Relaxed structures: amorphous SiO2/HfO2 with an oxide layer of 50% Pr and 50% Ta

Each slab has the added oxide between SiO2 below and HfO2 above. Learned potentials melted, quenched and relaxed it. DFT then relaxed only its middle, for up to 12 steps.

A slab (Hf24O112Pr4Si24Ta4), relaxed in r2SCAN:
168
Lattice="10.5 0 0 0 10.5 0 0 0 30" pbc="T T F"
O 3.506 0.895 5.315
O 6.03 0.002 5.442
O 8.492 1.073 5.543
O 0.724 1.404 5.465
O 3.828 8.836 5.754
Si 4.524 10.298 5.978
Si 2.151 1.126 6.198
Si 9.848 1.529 6.323
O 1.508 7.546 6.316
Si 7.138 0.727 6.388
O 4.62 3.964 6.427
O 7.426 4.479 6.372
O 1.972 4.996 6.524
O 9.909 5.659 6.606
O 9.697 3.078 6.729
Si 2.565 8.672 6.798
O 1.912 10.171 6.92
O 6.497 2.115 6.959
Si 6.124 3.7 7.03
Si 0.924 6.165 6.99
O 2.488 2.455 7.094
Si 3.104 3.962 7.095
Si 8.919 4.444 7.077
O 4.598 0.019 7.616
O 9.974 0.565 7.636
O 7.571 10.186 7.572
O 3.237 8.404 8.273
Si 8.942 10.105 8.454
O 6.092 4.233 8.574
O 3.309 4.565 8.56
O 0.801 6.593 8.559
O 8.658 4.427 8.696
O 9.435 8.549 8.688
Si 4.135 9.627 8.901
O 6.795 6.555 9.312
Si 7.292 4.994 9.406
Si 0.001 7.627 9.511
O 5.384 8.824 9.585
O 8.565 0.261 9.901
O 3.184 10.257 10.046
Si 3.491 4.95 10.103
O 4.252 6.416 10.135
Si 5.597 7.307 10.138
O 1.017 8.621 10.305
O 9.594 6.727 10.469
O 1.994 5.035 10.77
O 4.37 3.946 10.972
O 7.768 4.838 10.986
Si 2.226 9.39 11.052
Si 8.161 0.248 11.472
Si 9.042 5.727 11.601
O 6.094 7.419 11.697
O 6.719 0.96 11.823
O 1.02 2.765 11.939
O 3.115 8.333 11.895
O 8.062 9.192 11.929
Si 1.311 4.375 12.102
O 1.622 10.467 12.106
O 10.274 4.932 12.224
O 9.348 0.975 12.295
Si 7.37 7.901 12.588
O 8.405 6.685 12.736
Ta 0.623 1.239 13.008
Pr 4.839 4.458 13.044
Si 6.082 1.397 13.274
O 2.244 4.702 13.367
Si 3.501 8.035 13.438
O 4.526 1.733 13.496
O 6.818 2.855 13.63
O 4.117 6.606 13.806
O 4.473 9.222 13.969
O 6.89 8.169 14.107
O 6.554 0.248 14.328
O 2.087 8.105 14.303
O 1.659 2.06 14.38
O 8.504 4.673 14.549
O 0.196 10.444 14.538
Si 5.913 9.302 14.716
O 8.992 2.08 14.897
Si 7.838 3.226 14.879
O 4.158 3.788 15.153
Hf 3.317 1.882 15.411
Pr 2.629 5.717 15.539
O 0.333 6.392 15.847
Ta 1.461 9.105 15.825
O 2.579 0.021 16.023
Ta 9.527 0.613 16.086
Ta 9.259 5.477 16.146
O 6.956 3.512 16.201
O 5.802 9.121 16.304
O 10.197 9.26 16.602
O 5.05 1.575 16.71
O 7.864 0.464 16.847
O 4.779 5.752 16.761
Hf 5.125 3.808 16.966
O 2.337 7.931 17.04
O 2.922 2.989 17.117
O 9.762 4.05 17.089
O 8.232 6.595 17.231
O 10.432 1.523 17.332
Hf 6.044 0.191 17.674
Pr 5.976 7.332 18.064
Pr 9.744 7.943 18.709
O 4.545 9.464 18.7
O 7.662 9.074 18.814
Hf 9.921 2.807 18.905
O 4.581 3.995 18.911
O 0.998 4.229 18.932
O 1.077 9.567 18.893
O 8.075 3.513 19.029
Hf 2.723 8.28 19.091
Hf 2.722 3.017 19.184
O 4.058 6.84 19.518
O 6.327 0.821 19.575
O 1.341 7.008 19.702
O 1.165 1.871 19.789
O 9.359 1.022 19.949
O 6.513 6.082 19.903
O 3.702 1.565 20.076
O 9.427 6.157 20.147
Hf 7.868 10.217 20.444
Hf 0.703 0.095 20.5
Hf 7.93 4.78 20.485
Hf 4.732 5.197 20.516
Hf 0.749 5.326 20.56
Hf 4.604 10.451 20.551
O 2.762 4.296 20.901
O 2.774 9.387 20.905
O 9.819 3.795 21.019
O 9.68 9.182 20.955
O 6.182 3.887 21.137
O 6.194 9.238 21.135
O 0.982 5.155 22.667
O 4.467 5.155 22.667
O 7.972 5.154 22.663
O 0.981 10.406 22.671
O 4.476 10.404 22.675
O 7.979 10.405 22.677
O 0.981 2.628 22.87
O 4.479 2.628 22.868
O 7.983 2.629 22.865
O 0.975 7.88 22.863
O 4.474 7.879 22.869
O 7.976 7.879 22.86
Hf 6.229 3.745 23.149
Hf 2.729 3.746 23.156
Hf 9.732 3.743 23.152
Hf 2.725 8.996 23.156
Hf 6.226 8.996 23.159
Hf 9.727 8.996 23.155
Hf 7.974 6.409 24.248
Hf 0.981 1.157 24.259
Hf 4.48 1.159 24.259
Hf 7.981 1.162 24.259
Hf 0.975 6.41 24.252
Hf 4.472 6.407 24.253
O 2.726 5.116 24.629
O 6.222 5.115 24.618
O 9.725 5.118 24.619
O 2.728 10.365 24.631
O 6.229 10.366 24.632
O 9.734 10.366 24.629
O 2.732 2.308 24.686
O 6.233 2.308 24.678
O 9.73 2.309 24.685
O 2.721 7.559 24.682
O 6.227 7.556 24.681
O 9.722 7.558 24.68

A slab (Hf24O112Pr4Si24Ta4), relaxed in r2SCAN:
168
Lattice="10.5 0 0 0 10.5 0 0 0 29" pbc="T T F"
O 4.682 3.587 5.015
O 3.889 1.062 5.099
O 7.399 4.626 5.127
O 5.248 6.187 5.092
O 4.439 8.883 5.189
O 0.279 1.008 5.531
O 2.062 2.992 5.451
Si 5.783 4.693 5.51
Si 3.622 2.554 5.738
O 9.86 3.636 5.703
O 8.658 9.953 5.787
O 9.553 6.292 5.861
Si 5.192 7.603 5.887
Si 4.602 10.347 5.896
Si 0.587 2.57 6.023
Si 8.778 4.847 6.027
O 6.201 0.14 6.064
O 6.732 8.081 6.164
O 0.325 8.695 6.298
Si 10.162 10.208 6.329
Si 7.301 9.563 6.566
Si 10.303 7.266 6.952
O 5.727 4.439 7.102
O 4.367 7.405 7.257
O 3.867 2.398 7.357
O 4.069 10.345 7.441
O 0.714 2.523 7.639
O 8.222 4.952 7.574
O 1.017 6.368 7.568
O 10.142 0.188 7.883
O 9.318 7.638 8.196
O 7.586 9.566 8.169
Si 6.739 4.906 8.26
Si 4.22 1.172 8.383
Si 10.347 1.604 8.65
Si 4.479 6.776 8.73
O 8.813 2.188 8.765
O 5.937 6.104 8.891
O 5.677 1.3 9.027
O 3.201 5.864 8.977
Si 1.668 6.412 9.065
Si 8.437 8.602 9.137
O 6.987 3.939 9.546
O 3.135 1.039 9.584
O 1.685 7.97 9.596
O 4.73 7.942 9.844
Si 8.041 2.831 10.034
O 7.518 7.671 10.121
O 9.301 9.553 10.099
O 0.407 1.67 10.194
O 0.965 5.48 10.174
Si 6.007 0.843 10.552
O 6.371 9.809 10.668
Si 6.054 8.229 10.76
O 7.264 1.735 10.954
O 9.15 3.335 11.106
Si 3.265 0.649 11.176
Si 1.936 8.399 11.166
O 3.073 9.538 11.333
O 4.785 1.093 11.557
Si 10.229 2.213 11.63
Si 9.663 9.708 11.653
Si 1.332 5.586 11.802
O 0.615 9.08 11.811
O 2.202 6.999 11.928
O 9.505 0.786 12.128
O 2.33 1.454 12.168
O 2.324 4.349 12.247
O 6.006 7.674 12.227
O 10.461 5.623 12.585
Pr 8.341 6.624 12.612
O 8.582 9.115 12.666
O 0.31 2.741 13.014
Ta 2.272 2.909 13.505
Ta 8.008 0.457 13.786
O 6.831 5.666 13.871
O 7.587 2.242 14.058
O 3.799 5.936 14.085
O 3.955 2.728 14.298
O 6.562 10.027 14.306
Pr 5.45 7.88 14.535
O 9.432 7.003 14.628
O 1.143 8.877 14.691
Pr 6.114 3.869 14.957
O 1.742 4.005 15.062
O 9.09 0.105 15.192
O 1.974 1.246 15.183
Si 0.157 7.744 15.313
O 3.818 9.631 15.305
Ta 2.999 5.665 15.65
Pr 9.851 4.636 15.776
O 1.122 6.491 15.83
Ta 2.201 9.939 15.927
O 4.081 7.095 16.327
O 7.143 7.925 16.26
O 4.126 4.335 16.4
O 7.644 4.983 16.438
Hf 3.255 2.43 16.453
O 10.155 8.397 16.715
Hf 8.184 9.626 16.776
O 4.871 1.79 17.194
O 2.289 8.649 17.538
O 6.729 0.043 17.571
O 2.145 0.668 17.628
Hf 7.64 6.584 17.668
O 1.961 3.262 17.761
O 9.659 3.331 17.768
O 9.667 5.948 17.806
O 9.608 0.392 17.866
O 2.348 5.972 18.056
O 5.763 6.167 18.211
Hf 0.706 7.303 18.226
Hf 0.484 1.925 18.356
Hf 3.998 7.162 18.382
O 8.395 8.428 18.573
Hf 5.884 1.248 18.91
O 6.776 3.029 19.009
O 4.12 3.431 19.474
Hf 2.417 4.396 19.515
Hf 9.559 4.591 19.456
Hf 2.513 9.966 19.455
Hf 5.758 4.58 19.571
O 3.936 8.632 19.579
O 0.629 8.7 19.568
Hf 9.307 9.91 19.593
O 7.752 5.609 19.758
O 4.076 0.727 19.886
O 0.622 3.308 19.892
O 0.571 5.912 19.911
O 7.684 0.599 20.007
O 0.639 0.684 19.972
O 3.992 5.887 20.007
O 2.369 4.7 21.628
O 5.868 4.7 21.627
O 9.363 4.702 21.63
O 5.88 9.95 21.628
O 2.379 9.95 21.624
O 9.374 9.952 21.625
O 2.372 1.979 21.818
O 5.873 1.978 21.825
O 9.372 1.982 21.821
O 2.373 7.229 21.822
O 5.875 7.229 21.824
O 9.374 7.229 21.823
Hf 0.622 0.867 22.103
Hf 4.122 0.865 22.108
Hf 7.623 0.865 22.111
Hf 0.622 6.116 22.11
Hf 4.123 6.116 22.108
Hf 7.622 6.114 22.112
Hf 2.369 3.451 23.211
Hf 5.869 3.453 23.213
Hf 9.369 3.452 23.215
Hf 2.376 8.703 23.21
Hf 5.877 8.702 23.214
Hf 9.376 8.703 23.211
O 0.621 2.304 23.635
O 4.117 2.308 23.633
O 7.621 2.305 23.639
O 0.615 4.747 23.584
O 7.612 4.747 23.588
O 4.118 4.75 23.585
O 0.626 7.556 23.638
O 4.124 7.559 23.633
O 7.626 7.555 23.639
O 0.625 9.998 23.577
O 4.127 10.001 23.585
O 7.628 9.999 23.587

A slab (Hf24O112Pr4Si24Ta4), relaxed in r2SCAN:
168
Lattice="10.5 0 0 0 10.5 0 0 0 30" pbc="T T F"
O 6.951 3.549 5.409
O 6.337 0.711 5.479
O 8.089 6.135 5.735
O 4.456 2.57 5.78
O 9.718 8.455 5.792
Si 6.037 2.273 5.921
O 1.895 8.942 5.944
O 7.079 8.586 5.961
O 0.237 0.528 6.086
Si 8.378 7.651 6.327
O 2.039 2.406 6.417
Si 7.242 4.876 6.382
Si 0.393 9.435 6.385
Si 6.135 9.835 6.401
O 3.613 6.975 6.471
O 4.548 9.423 6.451
O 5.799 5.492 6.775
Si 3.227 8.515 6.798
O 9.952 2.892 6.907
Si 0.662 1.818 6.992
Si 3.451 2.865 7.036
O 3.433 4.455 7.318
Si 4.321 5.8 7.341
O 6.229 2.314 7.518
O 8.01 4.345 7.726
O 8.595 7.397 7.915
O 6.647 10.227 7.898
O 0.296 9.447 7.998
Si 8.977 3.139 8.19
O 2.76 8.645 8.373
Si 6.831 1.205 8.519
O 3.767 2.085 8.453
O 0.946 1.65 8.603
O 8.358 1.677 8.621
O 4.397 6.359 8.838
Si 1.286 8.733 9.06
O 0.512 7.299 9.237
Si 9.344 7.341 9.393
O 9.929 3.561 9.474
Si 0.69 2.634 9.865
O 6.215 1.313 9.983
Si 3.448 2.462 10.01
O 2.115 3.405 10.071
O 8.731 6.007 10.101
Si 4.078 6.764 10.345
O 1.264 9.713 10.344
O 8.989 8.578 10.416
O 2.616 7.502 10.533
O 7.317 3.738 10.567
O 4.694 3.189 10.743
O 3.122 1.088 10.867
Si 6.203 2.626 10.945
O 5.322 7.618 10.921
O 0.527 1.642 11.148
Si 8.049 5.063 11.213
Si 1.643 0.426 11.297
O 3.654 5.668 11.517
Si 2.318 6.596 11.901
O 0.949 5.787 12.026
O 6.848 5.793 12.018
Si 8.769 8.982 12.003
O 8.495 0.11 12.172
O 9.11 4.606 12.338
Si 6.152 7.233 12.275
O 6.424 1.997 12.404
O 7.299 8.378 12.437
O 1.787 0.104 12.846
O 9.822 8.4 13.043
Si 0.015 5.023 13.131
O 2.574 7.632 13.082
Si 7.537 1.01 13.181
Pr 4.059 0.559 13.537
O 0.647 3.691 13.682
O 5.394 7.396 13.667
O 6.431 0.041 13.888
O 8.473 1.961 14.057
Pr 0.374 1.544 14.2
O 2.982 2.25 14.369
O 10.043 5.94 14.365
O 5.66 3.789 14.841
Hf 6.649 8.678 14.808
O 4.007 9.19 14.935
Pr 7.852 4.343 15.016
O 3.048 5.708 14.961
O 7.774 6.974 14.99
Ta 2.892 7.564 14.96
Ta 9.612 7.75 15.105
Hf 3.796 3.855 15.233
O 8.566 9.402 15.186
O 1.169 8.058 15.371
O 0.252 0.729 16.31
O 6.093 9.533 16.507
O 3.238 0.398 16.744
O 8.749 3.426 16.747
O 9.546 7.51 16.931
O 3.862 7.571 16.863
O 3.62 3.465 17.073
Ta 4.316 9.467 17.209
Pr 8.544 0.256 17.564
Hf 1.486 0.419 17.759
O 7.181 2.06 18.469
O 1.847 2.231 18.546
O 7.38 5.446 18.539
O 2.495 8.938 18.489
O 4.613 5.237 18.613
O 9.913 5.299 18.555
O 7.732 8.784 18.631
Hf 8.688 3.587 18.746
O 2.14 5.352 18.663
Hf 8.739 6.978 18.738
O 0.02 9.766 18.655
Hf 3.421 6.875 18.832
O 9.756 1.762 18.935
O 5.021 9.681 18.904
Ta 3.519 3.511 18.988
O 4.369 1.829 19.115
O 5 7.259 20.044
Hf 6.101 2.019 20.109
Hf 0.721 5.444 20.089
Hf 6.067 5.423 20.092
O 10.23 7.319 20.081
Hf 1.095 8.892 20.081
Hf 6.4 8.858 20.117
Hf 0.721 2.146 20.232
O 7.387 3.684 20.548
O 4.871 3.763 20.468
O 10.088 3.783 20.464
O 7.084 0.222 20.633
O 1.729 0.265 20.575
O 2.179 3.675 20.588
O 7.486 7.098 20.608
O 2.24 7.17 20.555
O 0.948 1.952 22.264
O 6.197 1.952 22.27
O 0.948 5.453 22.265
O 6.197 5.452 22.271
O 0.949 8.951 22.266
O 6.198 8.951 22.27
O 3.475 1.947 22.466
O 8.723 1.947 22.466
O 3.475 5.447 22.464
O 8.724 5.448 22.465
O 3.477 8.947 22.462
O 8.726 8.946 22.466
Hf 2.363 0.197 22.749
Hf 2.363 3.697 22.749
Hf 2.363 7.197 22.748
Hf 7.612 0.196 22.755
Hf 7.612 3.697 22.754
Hf 7.612 7.197 22.754
Hf 10.2 1.946 23.85
Hf 4.948 1.946 23.855
Hf 4.947 5.446 23.854
Hf 10.199 5.447 23.851
Hf 4.948 8.945 23.853
Hf 10.2 8.945 23.852
O 0.995 0.201 24.222
O 6.244 0.199 24.227
O 0.995 3.698 24.221
O 6.244 3.699 24.228
O 0.996 7.2 24.223
O 6.243 7.2 24.228
O 3.803 0.197 24.277
O 9.055 0.196 24.278
O 3.803 3.698 24.276
O 9.055 3.697 24.276
O 3.802 7.197 24.276
O 9.055 7.196 24.279

A slab (Hf24O112Pr4Si24Ta4), relaxed in r2SCAN:
168
Lattice="10.5 0 0 0 10.5 0 0 0 30" pbc="T T F"
O 7.549 8.555 5.481
O 10.416 8.448 5.618
O 9.002 6.321 5.662
O 5.518 10.246 5.825
O 6.22 2.295 6.013
Si 8.935 7.883 6.022
O 3.552 1.296 6.123
O 8.865 1.651 6.206
O 2.268 9.375 6.234
O 2.024 6.709 6.275
O 0.997 1.225 6.351
O 0.493 4.634 6.421
Si 5.123 1.172 6.503
O 8.237 4.099 6.472
Si 1.264 8.144 6.522
Si 6.49 9.203 6.56
Si 7.66 2.62 6.725
Si 9.44 5.14 6.691
Si 2.34 0.419 6.757
Si 1.809 5.321 7.141
Si 10.136 1.412 7.176
O 3.163 4.462 7.444
O 5.609 8.139 7.416
O 8.773 8.165 7.631
O 7.305 10.165 7.608
O 9.89 0.076 8.054
O 5.156 1.197 8.141
O 0.75 8.021 8.071
O 10.246 2.674 8.205
O 9.471 5.821 8.168
O 7.465 2.416 8.329
Si 8.641 9.618 8.333
O 2.434 0.303 8.367
O 1.423 5.681 8.694
O 5.323 3.706 8.841
Si 4.047 4.688 8.836
O 4.529 6.225 8.847
Si 0.167 6.698 8.867
Si 5.025 7.752 8.892
Si 6.013 2.256 9.038
O 3.753 8.69 9.308
Si 3.111 10.111 9.682
Si 10.095 2.607 9.839
O 8.405 9.449 9.901
O 6.176 7.962 10.019
O 0.981 1.89 10.245
O 3.241 4.256 10.187
O 10.266 7.206 10.303
O 4.35 0.31 10.44
O 10.16 4.124 10.474
O 8.951 1.799 10.586
O 6.21 1.913 10.602
Si 7.289 8.776 10.853
O 2.06 10.16 10.935
Si 5.506 0.705 11.439
Si 1.547 1.123 11.528
Si 2.949 3.808 11.717
O 6.609 10.012 11.675
Si 9.724 7.395 11.804
O 8.142 7.821 11.829
O 2.726 2.191 11.949
Si 10.491 4.466 12.023
O 1.595 4.587 12.236
O 9.695 5.862 12.399
O 4.177 4.162 12.693
O 0.143 8.306 12.673
O 0.622 0.744 12.781
Pr 8.68 1.515 12.781
O 5.119 1.218 12.903
O 9.807 3.497 13.106
O 7.048 3.227 13.514
O 6.171 6.365 13.675
Hf 5.169 2.907 13.904
Pr 1.618 9.285 13.982
O 2.756 6.873 14.097
O 4.23 9.021 14.079
Pr 8.231 5.07 14.242
Ta 4.714 7.197 14.421
O 8.268 10.253 14.454
O 0.128 5.686 15.238
O 3.459 3.188 15.268
Hf 2.146 5.594 15.49
O 10.353 8.79 15.54
O 5.742 1.723 15.554
O 0.305 0.738 15.821
O 4.365 5.802 15.787
O 5.685 7.888 15.99
Ta 9.041 10.361 16.049
O 8.636 2.034 16.091
Pr 4.939 10.106 16.065
O 6.716 4.16 16.189
O 8.124 6.367 16.286
O 2.576 10.034 16.306
Hf 9.995 7.109 16.564
Si 1.424 0.44 16.941
Ta 7.011 2.39 16.855
Si 3.298 3.053 16.851
Hf 6.147 6.069 16.905
O 1.766 6.815 16.951
O 7.254 0.243 17.077
O 2.179 1.892 17.336
O 2.415 4.376 17.262
O 8.777 8.856 17.388
O 4.614 2.672 17.743
O 0.66 0.173 18.37
O 10.392 6.425 18.445
O 5.118 5.201 18.468
O 5.274 9.909 18.457
O 6.407 7.303 18.589
Hf 7.299 9.357 18.709
O 7.18 2.888 18.764
O 10.381 3.208 18.841
Hf 1.829 5.652 18.843
Hf 1.569 2.185 19.372
O 3.323 6.834 19.538
O 8.317 0.423 19.624
Hf 4.963 3.385 19.672
O 2.925 3.686 19.68
O 2.841 0.741 19.895
Ta 5.121 6.667 19.944
Hf 8.895 3.009 20.036
O 8.579 8.383 20.009
Hf 10.038 10.008 20.124
Hf 4.516 10.394 20.209
O 8.539 4.893 20.268
Hf 9.581 6.607 20.257
O 5.542 1.547 20.55
O 0.805 5.346 20.559
O 5.575 8.485 20.641
O 0.233 1.435 20.694
O 5.709 4.995 20.726
O 0.528 8.35 20.658
O 4.529 3.202 22.292
O 9.781 3.205 22.282
O 4.53 6.699 22.292
O 9.781 6.697 22.282
O 4.534 10.198 22.29
O 9.784 10.197 22.282
O 1.809 3.193 22.484
O 7.056 3.197 22.487
O 1.809 6.693 22.486
O 7.058 6.696 22.488
O 1.811 10.194 22.481
O 7.059 10.196 22.483
Hf 0.699 1.443 22.766
Hf 5.946 1.446 22.776
Hf 0.695 4.944 22.769
Hf 5.944 4.947 22.777
Hf 0.698 8.442 22.767
Hf 5.947 8.447 22.776
Hf 3.279 3.192 23.876
Hf 8.534 3.197 23.87
Hf 3.281 6.692 23.876
Hf 8.535 6.695 23.871
Hf 3.281 10.193 23.874
Hf 8.535 10.195 23.868
O 4.577 1.446 24.247
O 9.829 1.448 24.236
O 9.827 4.949 24.243
O 4.576 8.445 24.247
O 9.829 8.445 24.238
O 2.134 1.441 24.297
O 7.389 1.446 24.297
O 2.133 4.941 24.299
O 4.574 4.947 24.25
O 7.387 4.946 24.3
O 2.134 8.444 24.298
O 7.388 8.448 24.298

A slab (Hf24O112Pr4Si24Ta4), relaxed in r2SCAN:
168
Lattice="10.5 0 0 0 10.5 0 0 0 30" pbc="T T F"
O 6.747 2.186 5.547
O 5.884 4.93 5.461
O 7.482 9.965 5.614
O 4.007 6.961 5.746
O 6.456 7.503 5.759
O 4.28 2.982 5.91
O 2.395 1.121 6.029
O 2.08 8.963 5.954
Si 5.82 3.424 6.117
O 1.711 3.65 6.113
O 1.597 6.34 6.083
Si 5.43 6.338 6.189
Si 7.099 0.85 6.414
Si 2.645 7.499 6.435
Si 7.484 8.54 6.425
O 9.919 5.189 6.533
O 8.898 7.745 6.472
Si 2.865 2.581 6.55
Si 1.023 4.974 6.724
Si 1.762 10.338 6.784
O 0.201 0.15 7.114
O 5.765 0.5 7.314
O 8.332 1.097 7.434
Si 9.241 6.435 7.362
O 6.34 3.605 7.658
O 5.428 6.012 7.804
O 2.886 7.628 8.04
O 7.07 8.876 7.973
O 3.097 2.569 8.15
O 7.943 5.783 8.053
Si 9.657 0.679 8.244
O 2.472 10.2 8.228
O 1.308 4.886 8.326
Si 6.574 5.019 8.441
O 10.321 6.966 8.483
Si 6.027 9.979 8.564
O 10.076 2.051 9.038
Si 3.154 8.936 8.962
O 4.735 9.194 9.092
O 9.464 10.063 9.375
O 6.72 0.109 9.886
Si 1.771 4.873 9.873
O 8.995 4.095 10.105
O 6.623 5.006 10.078
Si 10.213 7.006 10.118
Pr 2.863 2.055 10.241
O 3.228 4.555 10.327
O 5.094 2.202 10.39
Si 10.058 2.939 10.364
O 1.023 3.526 10.539
O 2.801 8.613 10.501
O 0.856 6.007 10.616
O 8.695 6.632 10.678
Si 10.303 9.957 10.781
O 1.057 0.388 10.886
Si 6.096 1.177 10.948
Si 8.037 5.133 10.871
O 0.021 8.368 10.918
O 7.341 1.808 11.742
O 9.826 2.286 11.829
Si 3.453 8.102 11.895
O 5.026 7.812 11.967
O 9.062 10.254 11.956
O 5.394 0.175 12.079
Si 8.711 1.305 12.382
O 2.547 6.85 12.375
O 8.076 4.857 12.47
Pr 6.939 8.676 12.651
O 3.188 9.326 13.012
O 3.087 1.74 13.091
Ta 4.207 0.262 13.6
Si 1.719 6.247 13.579
O 0.122 5.952 13.683
O 8.528 1.337 13.985
O 7.947 7.129 14.029
O 2.387 4.812 14.084
O 5.321 2.244 14.17
Ta 8.705 5.49 14.215
Hf 3.345 3.142 14.526
O 5.764 9.901 14.517
O 9.942 3.482 14.732
O 1.99 7.29 14.815
O 7.217 4.471 15.038
Si 9.353 2.063 15.181
O 3.535 0.432 15.491
Ta 6.144 3.02 15.644
O 10.451 0.983 15.716
O 4.579 3.947 15.945
O 2.085 2.637 15.967
Pr 0.867 4.786 16.123
O 9.275 5.696 16.14
Si 2.834 7.715 16.118
O 4.351 8.209 16.159
O 8.219 2.347 16.343
Hf 1.708 0.701 16.465
Hf 5.401 9.928 16.519
O 5.939 1.444 16.749
O 2.004 9.032 16.744
O 2.684 6.357 17.025
O 7.211 9.317 17.016
Pr 7.945 5.6 18.042
O 6.427 3.667 18.245
Hf 7.639 1.918 18.254
O 1.276 0.408 18.427
O 1.171 4.374 18.426
O 8.965 7.748 18.438
O 4.072 10.108 18.542
O 6.448 7.43 18.588
O 8.971 0.4 18.66
O 1.057 7.458 18.722
Hf 2.312 9.12 18.803
O 6.528 0.304 18.865
O 9.038 3.205 18.948
Ta 7.649 9.069 18.874
Hf 2.406 5.908 18.992
O 4.205 5.296 19.549
O 3.452 7.694 19.67
O 4.086 2.237 19.907
Hf 5.4 3.734 20.026
Hf 10.496 3.964 20.039
O 9.27 5.644 19.983
Hf 10.411 0.358 20.054
Hf 5.07 0.569 20.119
Hf 5.302 7.11 20.143
Hf 10.139 7.43 20.118
O 9.049 9.181 20.441
O 6.277 9.002 20.545
O 1.2 9.291 20.542
O 0.749 2.12 20.59
O 6.59 2.098 20.581
O 6.479 5.512 20.627
O 1.256 5.652 20.664
O 5.231 0.367 22.243
O 10.48 0.37 22.241
O 5.227 3.857 22.245
O 5.229 7.357 22.238
O 10.478 7.356 22.24
O 10.476 3.857 22.251
O 2.504 0.36 22.432
O 7.754 0.364 22.439
O 2.501 3.856 22.445
O 7.752 3.861 22.448
O 2.5 7.354 22.429
O 7.752 7.362 22.436
Hf 1.385 2.107 22.731
Hf 6.636 2.111 22.733
Hf 1.384 5.605 22.73
Hf 6.636 5.61 22.727
Hf 1.389 9.108 22.718
Hf 6.639 9.112 22.726
Hf 3.97 0.357 23.822
Hf 9.224 0.361 23.826
Hf 3.972 3.855 23.828
Hf 9.22 3.86 23.834
Hf 3.969 7.355 23.817
Hf 9.22 7.36 23.823
O 0.012 2.107 24.204
O 5.26 2.109 24.202
O 0.011 5.612 24.202
O 5.26 5.609 24.194
O 0.012 9.112 24.185
O 2.821 9.105 24.243
O 5.26 9.108 24.19
O 2.821 2.103 24.257
O 8.072 2.11 24.261
O 2.822 5.61 24.253
O 8.071 5.615 24.256
O 8.073 9.111 24.254
